Relaxed structures: P63/mmc K3Sb(0001) on Fm-3m RbH(100)

3 cells of K3Sb(0001) on 5 of RbH(100), with [11-20] along [001]; the film is strained by −1.1% and −4.9% in the plane and +1.2% along its normal. The learned potential PET-MAD placed the film on the substrate, for up to three pairs of terminations. DFT then relaxed up to 6 Å on each side of the interface, with the rest of the substrate held and the rest of the film rigid, and the same atoms of each slab alone.

The interface (35 H, 45 K, 35 Rb and 15 Sb atoms), relaxed in r2SCAN+rVV10:
130
Lattice="4.2148 4.2148 0 -12.6445 8.4297 0 0 0 60.48" pbc="T T F"
Rb -4.216 4.213 7.44
Rb -0.001 4.213 7.44
Rb 4.214 4.214 7.44
Rb -8.431 8.428 7.44
Rb -4.216 8.428 7.44
H -2.113 2.103 7.514
H 2.102 2.103 7.514
H -6.328 6.318 7.514
H -2.113 6.318 7.514
H -6.328 10.533 7.514
H -0.002 0.002 10.405
Rb -2.098 2.116 10.42
Rb 2.117 2.116 10.42
H -4.217 4.217 10.405
H -0.002 4.217 10.405
Rb -6.313 6.33 10.42
Rb -2.098 6.33 10.42
H -8.432 8.431 10.405
H -4.217 8.431 10.405
Rb -6.313 10.545 10.42
Rb 0 0 13.4
H -2.107 2.107 13.4
H 2.107 2.107 13.4
Rb -4.215 4.215 13.4
Rb 0 4.215 13.4
H -6.322 6.322 13.4
H -2.107 6.322 13.4
Rb -8.43 8.43 13.4
Rb -4.215 8.43 13.4
H -6.322 10.537 13.4
H 0 0 16.38
Rb -2.107 2.107 16.38
Rb 2.107 2.107 16.38
H -4.215 4.215 16.38
H 0 4.215 16.38
Rb -6.322 6.322 16.38
Rb -2.107 6.322 16.38
H -8.43 8.43 16.38
H -4.215 8.43 16.38
Rb -6.322 10.537 16.38
Rb 0 0 19.36
H -2.107 2.107 19.36
H 2.107 2.107 19.36
Rb -4.215 4.215 19.36
Rb 0 4.215 19.36
H -6.322 6.322 19.36
H -2.107 6.322 19.36
Rb -8.43 8.43 19.36
Rb -4.215 8.43 19.36
H -6.322 10.537 19.36
Rb -10.362 10.64 22.208
H 0.111 0.169 22.256
H -8.404 8.393 22.317
Rb -6.333 10.538 22.307
Rb -2.122 2.155 22.354
H -4.277 4.137 22.386
H 0.062 4.181 22.417
Rb -6.362 6.217 22.352
Rb -2.163 6.241 22.431
H -4.296 8.361 22.461
Rb 0.302 0.462 25.062
H -10.012 10.793 25.068
Rb -8.425 8.398 25.187
H -6.463 10.71 25.21
H -6.521 6.166 25.336
H -2.076 2.132 25.44
Rb -4.401 4.007 25.441
Rb 0.326 4.043 25.361
H -2.2 6.062 25.374
Rb -4.523 8.35 25.505
K -8.38 11.04 27.625
K -1.844 5.133 27.87
K -6.846 5.996 28.007
K 1.952 5.641 28.642
Sb 0.966 2.319 29.313
Sb -4.667 3.724 29.612
Sb -6.097 9.168 29.569
K -9.459 8.257 29.787
K -3.684 6.94 30.335
K -8.635 11.817 31.187
K -1.169 4.424 31.254
K -7.075 6.054 31.404
K 0.965 2.236 33.119
K -4.654 3.641 33.119
K -6.059 9.261 33.119
Sb -1.358 4.559 34.924
K 1.898 5.518 34.924
Sb -6.978 5.963 34.924
K -3.721 6.923 34.924
K -9.341 8.328 34.924
Sb -8.383 11.583 34.924
K 0.964 2.237 36.729
K -4.655 3.642 36.729
K -6.06 9.261 36.729
K -1.385 4.587 38.531
K -7.005 5.992 38.531
K -8.41 11.612 38.531
Sb 0.938 2.265 40.336
Sb -4.682 3.67 40.336
K 1.896 5.521 40.334
K -3.724 6.926 40.334
K -9.344 8.331 40.334
Sb -6.087 9.29 40.336
K -1.385 4.587 42.139
K -7.005 5.992 42.139
K -8.41 11.612 42.139
K 0.965 2.236 43.942
K -4.654 3.641 43.942
K -6.059 9.261 43.942
Sb -1.358 4.559 45.747
K 1.898 5.518 45.747
Sb -6.978 5.963 45.747
K -3.721 6.923 45.747
K -9.341 8.328 45.747
Sb -8.383 11.583 45.747
K 0.964 2.237 47.552
K -4.655 3.642 47.552
K -6.06 9.261 47.552
K -1.398 4.594 49.364
K -7.018 5.999 49.364
K -8.422 11.619 49.364
Sb 0.924 2.281 51.207
Sb -4.696 3.686 51.207
K 1.89 5.534 51.155
K -3.73 6.939 51.155
K -9.35 8.344 51.155
Sb -6.101 9.306 51.207
K -1.383 4.587 52.982
K -7.002 5.992 52.982
K -8.407 11.612 52.982

The strained slab of P63/mmc K3Sb(0001) alone (45 K and 15 Sb atoms), relaxed in r2SCAN+rVV10:
60
Lattice="4.2148 4.2148 0 -12.6445 8.4297 0 0 0 38.4" pbc="T T F"
K -1.393 4.577 6.545
K -7.01 5.983 6.549
K -8.406 11.577 6.546
Sb 0.917 2.272 8.332
Sb -4.703 3.678 8.338
Sb -6.109 9.3 8.332
K 1.886 5.53 8.386
K -3.741 6.94 8.408
K -9.366 8.336 8.418
K -1.387 4.596 10.168
K -7.009 6 10.175
K -8.429 11.622 10.176
K 0.965 2.224 11.992
K -4.655 3.629 11.992
K -6.06 9.249 11.992
Sb -1.359 4.546 13.797
K 1.897 5.506 13.797
Sb -6.979 5.951 13.797
K -3.722 6.911 13.797
K -9.342 8.316 13.797
Sb -8.383 11.571 13.797
K 0.964 2.225 15.601
K -4.656 3.63 15.601
K -6.061 9.249 15.601
K -1.386 4.575 17.404
K -7.005 5.98 17.404
K -8.41 11.6 17.404
Sb 0.937 2.253 19.208
Sb -4.683 3.658 19.208
K 1.895 5.509 19.207
K -3.725 6.914 19.207
K -9.344 8.319 19.207
Sb -6.088 9.278 19.208
K -1.386 4.575 21.012
K -7.006 5.98 21.012
K -8.411 11.6 21.012
K 0.965 2.224 22.815
K -4.655 3.629 22.815
K -6.06 9.249 22.815
Sb -1.359 4.546 24.62
K 1.897 5.506 24.62
Sb -6.979 5.951 24.62
K -3.722 6.911 24.62
K -9.342 8.316 24.62
Sb -8.383 11.571 24.62
K 0.964 2.225 26.424
K -4.656 3.63 26.424
K -6.061 9.249 26.424
K -1.399 4.582 28.237
K -7.018 5.987 28.237
K -8.423 11.607 28.237
K 1.889 5.522 30.027
K -3.731 6.927 30.027
K -9.351 8.332 30.027
Sb 0.923 2.269 30.08
Sb -4.697 3.674 30.08
Sb -6.102 9.293 30.08
K -1.383 4.575 31.855
K -7.003 5.98 31.855
K -8.408 11.6 31.855
